Relaxed point defects in KBi2Cl7 (Cmmm)

Each is one defect in a periodic cell, named by the atoms that it adds and removes. Nearby atoms may have rearranged, and its site needn't be the most stable one. Unless it was free, the lattice is the bulk crystal's, which may come from another functional.

One Cl vacancy (Bi12Cl41K6), relaxed in r2SCAN+rVV10:
59
Lattice="0 0 10.6858 0 13.571 0 -12.9924 -20.3565 0" pbc="T T T"
Cl -8.403 -8.642 0
K -4.371 -6.822 0
Cl -8.57 -3.32 0
Cl -4.589 -1.857 0
K -8.621 -0.036 0
Cl -4.423 3.465 0
Cl 0 8.471 0
K 0 13.42 0
Cl -11.343 -5.031 2.184
Cl -6.015 -4.906 2.185
Cl -1.65 1.755 2.184
Cl -6.977 1.88 2.185
Cl -11.37 -8.662 2.373
Cl -1.622 -1.876 2.373
Cl -10.298 -11.8 2.452
Bi 0 3.783 2.537
Cl -2.695 8.556 2.452
Cl -10.337 -15.426 2.626
Cl -2.656 4.931 2.626
Bi 0 9.255 2.627
Bi -8.735 -9.332 2.675
Bi -8.517 -3.957 2.66
Bi -4.257 -2.546 2.675
Bi -4.475 2.828 2.66
Cl -5.954 -8.594 2.972
Cl -7.038 -1.809 2.972
Cl -8.73 -6.843 3.485
Cl -4.262 -0.058 3.485
Cl 0 6.806 3.604
K -10.156 -13.583 5.343
Cl -8.908 -10.14 5.343
Cl -9.004 -3.734 5.343
Cl -4.085 -3.354 5.343
Cl -3.988 3.051 5.343
Cl 0 3.503 5.343
K -2.836 6.774 5.343
Cl 0 10.036 5.343
K 0 13.316 5.343
Cl 0 6.806 7.082
Cl -8.73 -6.843 7.201
Cl -4.262 -0.058 7.201
Cl -5.954 -8.594 7.714
Cl -7.038 -1.809 7.714
Bi -8.735 -9.332 8.01
Bi -8.517 -3.957 8.026
Bi -4.257 -2.546 8.01
Bi -4.475 2.828 8.026
Cl -10.337 -15.426 8.06
Bi 0 3.783 8.149
Cl -2.656 4.931 8.06
Bi 0 9.255 8.059
Cl -10.298 -11.8 8.234
Cl -2.695 8.556 8.234
Cl -11.37 -8.662 8.313
Cl -1.622 -1.876 8.313
Cl -11.343 -5.031 8.502
Cl -6.015 -4.906 8.501
Cl -1.65 1.755 8.502
Cl -6.977 1.88 8.501
